Relaxed structures from a DFT study of these cases:
- the reaction [C2H3O2]* + MoO2Cl2 → Cl* + [C2H3O2]MoO2Cl* at a full inhibitor layer of acetic acid (bound by AcOH + OH* → C2H3O2* + H2O; 4.5 per nm²), less one molecule per cell, on hydroxylated monoclinic ZrO2(-111), with 4.5 bridging OH per nm²
- the reaction O-H* + MoO2Cl2 → O-MoO2Cl* + HCl at a full inhibitor layer of acetic acid (bound by AcOH + OH* → C2H3O2* + H2O; 4.5 per nm²), less one molecule per cell, on hydroxylated monoclinic ZrO2(-111), with 4.5 bridging OH per nm²
- MoO2Cl2 adsorbed on a full inhibitor layer of acetic acid (bound by AcOH + OH* → C2H3O2* + H2O; 4.5 per nm²) on hydroxylated monoclinic ZrO2(-111), with 4.5 bridging OH per nm²
- MoO2Cl2 adsorbed on a full inhibitor layer of acetic acid (bound by AcOH + OH* → C2H3O2* + H2O; 4.5 per nm²), less one molecule per cell, on hydroxylated monoclinic ZrO2(-111), with 4.5 bridging OH per nm²

They can include metastable forms and reference structures, such as a clean host or a free molecule. Learned potentials proposed many of the starting structures, and made any amorphous part.

A slab (C10Cl2H22MoO85Zr36), relaxed in r2SCAN+rVV10 with the first 45 atoms held:
156
Lattice="11.9703 0 0 -4.9808 11.1149 0 0 0 27.5" pbc="T T F"
H 0.136 2.003 6.001
H 6.455 5.707 6.001
H 0.808 9.414 6
H 7.439 2.711 6.131
H 1.79 6.416 6.131
H -3.862 10.115 6.135
O -0.314 2.757 6.399
O 6.005 6.461 6.4
O 0.357 10.167 6.4
O 7.946 3.331 6.665
O 2.297 7.037 6.664
O -3.355 10.739 6.665
O 10.665 0.424 7.316
O 5.014 4.129 7.315
O -0.636 7.834 7.316
O 4.149 0.677 7.63
O 8.146 0.699 7.563
Zr 9.684 2.355 7.648
O -1.501 4.382 7.631
O 2.496 4.404 7.561
Zr 4.033 6.059 7.648
O -3.155 8.109 7.562
O 4.819 8.087 7.63
Zr -1.617 9.764 7.647
Zr 3.741 2.632 8.046
Zr -1.91 6.337 8.046
Zr 4.411 10.042 8.046
Zr 6.226 0.108 8.101
Zr 0.575 3.813 8.1
Zr 6.894 7.518 8.101
O 1.751 2.014 8.175
O 8.07 5.719 8.178
O 2.42 9.424 8.178
Zr 0.501 0.4 8.405
Zr 6.821 4.106 8.405
Zr 1.17 7.811 8.405
O 5.89 2.14 8.743
O 0.24 5.845 8.743
O 6.559 9.55 8.743
O -0.659 2.231 9.026
O 5.661 5.936 9.027
O 0.01 9.641 9.027
O 8.57 3.07 9.241
O 2.919 6.775 9.241
O -2.731 10.48 9.241
O 3.803 3.005 9.977
O -1.85 6.726 9.983
O 4.459 10.422 9.986
O 6.677 0.183 10.322
O 1.026 3.889 10.306
O 7.345 7.603 10.321
O 0.246 0.316 10.538
O 6.569 4.021 10.55
O 0.912 7.73 10.542
Zr 5.568 2.035 10.852
Zr -0.093 5.735 10.853
Zr 6.193 9.457 10.87
O -1.405 4.17 11.04
O 4.257 0.457 11.071
O 4.909 7.874 11.053
Zr -0.278 2.331 11.153
Zr 6.057 6.047 11.166
Zr 0.4 9.742 11.166
Zr -2.671 10.943 11.243
Zr 8.614 3.55 11.273
Zr 2.964 7.239 11.27
O 9.744 1.741 11.405
O 4.096 5.436 11.4
O -1.553 9.139 11.417
Zr 2.777 3.888 11.549
Zr 8.446 0.17 11.598
Zr -2.87 7.56 11.577
O 1.822 1.846 11.853
O 8.132 5.584 11.886
O 2.453 9.271 11.891
O 7.297 1.983 12.113
O 1.642 5.701 12.093
O -4 9.411 12.081
O 4.522 2.914 12.416
O -1.109 6.612 12.434
O 5.2 10.344 12.454
O -0.184 2.805 13.168
O 6.114 6.485 13.175
O 0.41 10.154 13.248
O 8.951 3.628 13.439
O 3.297 7.31 13.453
O -2.303 11.006 13.502
O 2.454 3.779 13.629
O 8.086 0.056 13.683
O -3.113 7.545 13.697
Zr 1.539 1.768 13.935
Zr 7.806 5.446 14.034
Zr 2.226 9.123 13.991
O 0.228 0.222 14.138
O 6.531 3.86 14.169
O 0.871 7.607 14.258
Zr -3.714 9.497 14.261
Zr 7.722 2.044 14.395
Zr 4.535 3.352 14.351
Zr 2.063 5.734 14.416
Zr -1.063 6.941 14.4
Zr 5.2 10.755 14.483
O 0.075 5.193 14.61
O 6.403 8.876 14.55
Zr 4.405 0.01 14.745
O 5.715 1.526 14.676
Zr -1.334 3.604 14.706
O 9.791 1.64 14.827
Zr 5.026 7.293 14.775
O 4.135 5.293 14.875
O -2.355 5.467 15.048
O 3.278 1.793 15.079
O 3.963 9.163 15.086
O -1.703 9.078 15.285
O 0.611 2.698 15.71
O 6.783 6.321 15.651
O 1.32 10.146 15.745
O 8.121 3.329 16.168
O 2.483 6.965 16.192
O 7.671 0.694 16.351
O 1.98 4.349 16.352
H 7.245 6.658 16.429
O -3.834 10.065 16.438
C 1.326 3.33 16.603
C 2.116 10.743 16.597
O 5.995 10.715 16.588
O 10.215 3.485 16.886
O -0.627 7.347 16.852
O 4.547 7.172 16.963
C 8.981 3.38 17.106
C 3.324 6.941 17.146
C 7.084 10.397 17.105
O -3.26 7.599 17.186
Mo -1.837 8.519 17.156
Cl -1.028 10.963 17.369
H 3.364 9.621 17.839
H 1.947 1.806 17.898
C 2.359 10.052 17.898
C 1.34 2.715 17.961
H 1.629 9.266 18.073
H 0.325 2.428 18.234
C 8.475 3.332 18.511
C 2.837 6.621 18.524
H 7.715 4.104 18.642
H 1.753 6.692 18.578
C 7.193 10.359 18.598
H 7.986 2.367 18.659
H 1.772 3.388 18.697
H 3.135 5.592 18.739
H 2.353 10.776 18.711
H 7.149 9.312 18.911
H -3.816 10.751 18.929
H 6.369 10.902 19.054
H 9.279 3.465 19.228
H 3.315 7.266 19.26
Cl -1.607 8.732 19.462

A slab (C10Cl2H22MoO85Zr36), relaxed in r2SCAN+rVV10 with the first 45 atoms held:
156
Lattice="11.9703 0 0 -4.9808 11.1149 0 0 0 27.5" pbc="T T F"
H 0.136 2.003 6.001
H 6.455 5.707 6.001
H 0.808 9.414 6
H 7.439 2.711 6.131
H 1.79 6.416 6.131
H -3.862 10.115 6.135
O -0.314 2.757 6.399
O 6.005 6.461 6.4
O 0.357 10.167 6.4
O 7.946 3.331 6.665
O 2.297 7.037 6.664
O -3.355 10.739 6.665
O 10.665 0.424 7.316
O 5.014 4.129 7.315
O -0.636 7.834 7.316
O 4.149 0.677 7.63
O 8.146 0.699 7.563
Zr 9.684 2.355 7.648
O -1.501 4.382 7.631
O 2.496 4.404 7.561
Zr 4.033 6.059 7.648
O -3.155 8.109 7.562
O 4.819 8.087 7.63
Zr -1.617 9.764 7.647
Zr 3.741 2.632 8.046
Zr -1.91 6.337 8.046
Zr 4.411 10.042 8.046
Zr 6.226 0.108 8.101
Zr 0.575 3.813 8.1
Zr 6.894 7.518 8.101
O 1.751 2.014 8.175
O 8.07 5.719 8.178
O 2.42 9.424 8.178
Zr 0.501 0.4 8.405
Zr 6.821 4.106 8.405
Zr 1.17 7.811 8.405
O 5.89 2.14 8.743
O 0.24 5.845 8.743
O 6.559 9.55 8.743
O -0.659 2.231 9.026
O 5.661 5.936 9.027
O 0.01 9.641 9.027
O 8.57 3.07 9.241
O 2.919 6.775 9.241
O -2.731 10.48 9.241
O 3.803 3.005 9.977
O -1.85 6.726 9.983
O 4.459 10.422 9.987
O 6.676 0.183 10.324
O 1.026 3.889 10.307
O 7.345 7.604 10.322
O 0.246 0.317 10.539
O 0.912 7.731 10.543
O 6.569 4.021 10.55
Zr 5.568 2.035 10.853
Zr -0.093 5.735 10.854
Zr 6.193 9.457 10.87
O -1.406 4.17 11.04
O 4.257 0.456 11.073
O 4.908 7.874 11.055
Zr -0.278 2.33 11.155
Zr 6.057 6.047 11.168
Zr 0.4 9.742 11.168
Zr -2.671 10.942 11.243
Zr 8.614 3.55 11.274
Zr 2.963 7.239 11.271
O 9.744 1.741 11.406
O 4.096 5.435 11.401
O -1.552 9.138 11.417
Zr 2.777 3.888 11.549
Zr 8.446 0.171 11.599
Zr -2.87 7.561 11.576
O 1.823 1.845 11.854
O 8.132 5.584 11.886
O 2.453 9.271 11.893
O 7.298 1.983 12.113
O 1.642 5.701 12.093
O -4 9.412 12.081
O 4.521 2.914 12.416
O -1.109 6.612 12.435
O 5.2 10.345 12.455
O -0.184 2.803 13.168
O 6.114 6.484 13.177
O 0.411 10.152 13.251
O 8.951 3.628 13.439
O 3.296 7.31 13.455
O -2.303 11.005 13.505
O 2.454 3.779 13.63
O 8.086 0.056 13.685
O -3.115 7.544 13.697
Zr 1.539 1.767 13.937
Zr 7.806 5.446 14.036
Zr 2.226 9.122 13.993
O 0.228 0.221 14.144
O 6.53 3.858 14.168
O 0.871 7.606 14.259
Zr -3.714 9.495 14.262
Zr 7.722 2.045 14.397
Zr 4.535 3.352 14.351
Zr 2.063 5.734 14.418
Zr -1.064 6.941 14.4
O 6.403 8.874 14.547
Zr 5.199 10.754 14.484
O 0.076 5.193 14.611
Zr 4.406 0.011 14.746
O 5.715 1.526 14.675
Zr -1.334 3.605 14.707
O 9.79 1.64 14.829
Zr 5.025 7.293 14.777
O 4.135 5.292 14.877
O -2.354 5.468 15.049
O 3.278 1.793 15.081
O 3.964 9.163 15.089
O -1.703 9.073 15.285
O 0.61 2.698 15.71
O 6.784 6.321 15.651
O 1.321 10.149 15.748
O 8.122 3.335 16.167
O 2.484 6.967 16.192
O 7.67 0.701 16.352
O 1.978 4.348 16.355
H 7.242 6.652 16.435
O -3.836 10.053 16.441
C 1.324 3.329 16.605
C 2.115 10.75 16.6
O 5.996 10.709 16.59
O 10.216 3.487 16.887
O -0.625 7.348 16.856
O 4.547 7.172 16.965
C 8.98 3.385 17.106
C 3.324 6.947 17.148
C 7.083 10.388 17.109
O -3.254 7.589 17.197
Mo -1.836 8.518 17.158
Cl -1.035 10.966 17.365
H 3.345 9.596 17.827
H 1.943 1.801 17.897
C 2.358 10.062 17.903
C 1.336 2.71 17.961
H 1.606 9.302 18.099
H 0.32 2.423 18.232
C 8.473 3.34 18.51
C 2.827 6.629 18.523
H 7.712 4.111 18.64
H 1.759 6.821 18.602
C 7.194 10.354 18.602
H 7.984 2.375 18.659
H 1.767 3.38 18.701
H 2.993 5.56 18.676
H 2.394 10.792 18.71
H 7.157 9.307 18.917
H -3.817 10.752 18.931
H 6.368 10.893 19.058
H 9.276 3.474 19.229
H 3.392 7.172 19.279
Cl -1.597 8.732 19.464

A slab (C10H22O83Zr36), relaxed in r2SCAN+rVV10 with the first 45 atoms held:
151
Lattice="11.9703 0 0 -4.9808 11.1149 0 0 0 27.5" pbc="T T F"
H 0.136 2.003 6.001
H 6.455 5.707 6.001
H 0.808 9.414 6
H 7.439 2.711 6.131
H 1.79 6.416 6.131
H -3.862 10.115 6.135
O -0.314 2.757 6.399
O 6.005 6.461 6.4
O 0.357 10.167 6.4
O 7.946 3.331 6.665
O 2.297 7.037 6.664
O -3.355 10.739 6.665
O 10.665 0.424 7.316
O 5.014 4.129 7.315
O -0.636 7.834 7.316
O 4.149 0.677 7.63
O 8.146 0.699 7.563
Zr 9.684 2.355 7.648
O -1.501 4.382 7.631
O 2.496 4.404 7.561
Zr 4.033 6.059 7.648
O -3.155 8.109 7.562
O 4.819 8.087 7.63
Zr -1.617 9.764 7.647
Zr 3.741 2.632 8.046
Zr -1.91 6.337 8.046
Zr 4.411 10.042 8.046
Zr 6.226 0.108 8.101
Zr 0.575 3.813 8.1
Zr 6.894 7.518 8.101
O 1.751 2.014 8.175
O 8.07 5.719 8.178
O 2.42 9.424 8.178
Zr 0.501 0.4 8.405
Zr 6.821 4.106 8.405
Zr 1.17 7.811 8.405
O 5.89 2.14 8.743
O 0.24 5.845 8.743
O 6.559 9.55 8.743
O -0.659 2.231 9.026
O 5.661 5.936 9.027
O 0.01 9.641 9.027
O 8.57 3.07 9.241
O 2.919 6.775 9.241
O -2.731 10.48 9.241
O 3.802 3.011 9.982
O -1.848 6.726 9.983
O 4.459 10.424 9.989
O 6.686 0.185 10.319
O 1.025 3.899 10.31
O 7.341 7.599 10.315
O 0.241 0.322 10.536
O 0.917 7.724 10.54
O 6.566 4.016 10.551
Zr 5.565 2.03 10.856
Zr -0.095 5.74 10.859
Zr 6.196 9.459 10.878
O 4.256 0.459 11.043
O -1.407 4.179 11.051
O 4.911 7.87 11.064
Zr 0.408 9.737 11.131
Zr -0.279 2.339 11.155
Zr 6.059 6.042 11.165
Zr -2.681 10.95 11.236
Zr 8.61 3.549 11.277
Zr 2.971 7.23 11.272
O 9.743 1.748 11.413
O 4.096 5.429 11.408
O -1.545 9.144 11.415
Zr 8.451 0.171 11.61
Zr 2.776 3.879 11.565
Zr -2.88 7.575 11.566
O 1.806 1.861 11.847
O 8.131 5.58 11.878
O 2.471 9.257 11.888
O 7.298 1.987 12.125
O 1.641 5.695 12.115
O -3.994 9.412 12.068
O 4.517 2.896 12.435
O -1.106 6.648 12.441
O 5.207 10.356 12.46
O -0.186 2.821 13.177
O 6.121 6.474 13.174
O 0.475 10.209 13.174
O -2.327 11.038 13.421
O 8.942 3.653 13.461
O 3.302 7.308 13.47
O 8.09 0.05 13.695
O 2.456 3.754 13.659
O -3.172 7.515 13.674
Zr 1.537 1.758 13.944
Zr 7.821 5.454 14.036
Zr 2.246 9.125 13.989
O 0.25 0.211 14.183
O 6.524 3.861 14.233
O 0.885 7.634 14.286
Zr -3.64 9.478 14.305
Zr 7.698 2.038 14.415
Zr 4.533 3.3 14.38
Zr 2.061 5.727 14.43
Zr -1.103 7.054 14.382
O 6.414 8.859 14.52
Zr 5.222 10.756 14.498
Zr -0.616 10.992 14.625
O 5.708 1.498 14.69
Zr -1.323 3.644 14.707
O 0.078 5.243 14.681
O 9.785 1.649 14.841
Zr 5.047 7.305 14.755
O 4.135 5.27 14.894
O -1.567 9.112 15.03
O 3.262 1.692 15.137
O -2.343 5.519 15.067
O 3.957 9.163 15.108
O 0.599 2.696 15.715
O 6.813 6.364 15.681
O 1.218 10.152 15.806
O 8.115 3.328 16.23
O 2.446 6.925 16.261
O 7.646 0.672 16.358
O 1.998 4.303 16.397
O -3.866 9.949 16.431
H 6.652 5.873 16.491
C 1.336 3.284 16.615
C 2.063 10.739 16.615
O 5.974 10.656 16.602
O 10.23 3.491 16.894
O 4.549 7.112 16.947
C 9.007 3.327 17.136
C 7.066 10.281 17.091
C 3.331 6.889 17.169
H 1.864 1.651 17.826
H 3.323 9.562 17.788
C 1.354 2.61 17.95
C 2.345 10.037 17.908
H 1.596 9.279 18.122
H 0.327 2.403 18.251
H 8.225 2.084 18.632
C 8.563 3.119 18.552
C 2.909 6.561 18.571
C 7.158 10.167 18.588
H 1.87 3.211 18.694
H 3.171 5.515 18.746
H 1.834 6.669 18.691
H 2.426 10.758 18.721
H 7.709 3.759 18.773
H 6.883 9.142 18.852
H -3.794 10.339 18.932
H 6.457 10.845 19.071
H 9.372 3.302 19.254
H 3.453 7.171 19.29
